Relaxed crystal structures

HoTaB4 (P6/mmm), relaxed in r2SCAN:
{"group": "P6/mmm", "cell": {"a": 3.134, "c": 7.211}, "sites": [["Ho", "1a", 0, 0, 0], ["Ta", "1b", 0, 0, 0.5], ["B", "4h", "1/3", "2/3", 0.271]]}

LiTcB4 (Immm), relaxed in r2SCAN:
{"group": "Immm", "cell": {"a": 2.972, "b": 5.225, "c": 6.257}, "sites": [["Li", "2a", 0, 0, 0], ["Tc", "2c", 0.5, 0.5, 0], ["B", "8l", 0, 0.3413, 0.2562]]}

MgTcB4 (Immm), relaxed in r2SCAN:
{"group": "Immm", "cell": {"a": 2.996, "b": 5.217, "c": 6.651}, "sites": [["Mg", "2a", 0, 0, 0], ["Tc", "2c", 0.5, 0.5, 0], ["B", "8l", 0, 0.3393, 0.2542]]}

MgTcB4 (Pmmm), relaxed in r2SCAN:
{"group": "Pmmm", "cell": {"a": 2.995, "b": 5.247, "c": 3.336}, "sites": [["Mg", "1a", 0, 0, 0], ["Tc", "1f", 0.5, 0.5, 0], ["B", "2n", 0, 0.3359, 0.5], ["B", "2p", 0.5, 0.1705, 0.5]]}

TiMoB4 (Immm), relaxed in r2SCAN:
{"group": "Immm", "cell": {"a": 3.044, "b": 5.262, "c": 6.422}, "sites": [["Ti", "2a", 0, 0, 0], ["Mo", "2c", 0.5, 0.5, 0], ["B", "8l", 0, 0.334, 0.2531]]}

NbZnB4 (Immm), relaxed in r2SCAN:
{"group": "Immm", "cell": {"a": 3.041, "b": 5.209, "c": 6.999}, "sites": [["Zn", "2a", 0, 0, 0], ["Nb", "2c", 0.5, 0.5, 0], ["B", "8l", 0, 0.3334, 0.2482]]}

TiTcB4 (Immm), relaxed in r2SCAN:
{"group": "Immm", "cell": {"a": 3.039, "b": 5.22, "c": 6.395}, "sites": [["Ti", "2a", 0, 0, 0], ["Tc", "2c", 0.5, 0.5, 0], ["B", "8l", 0, 0.3326, 0.2544]]}
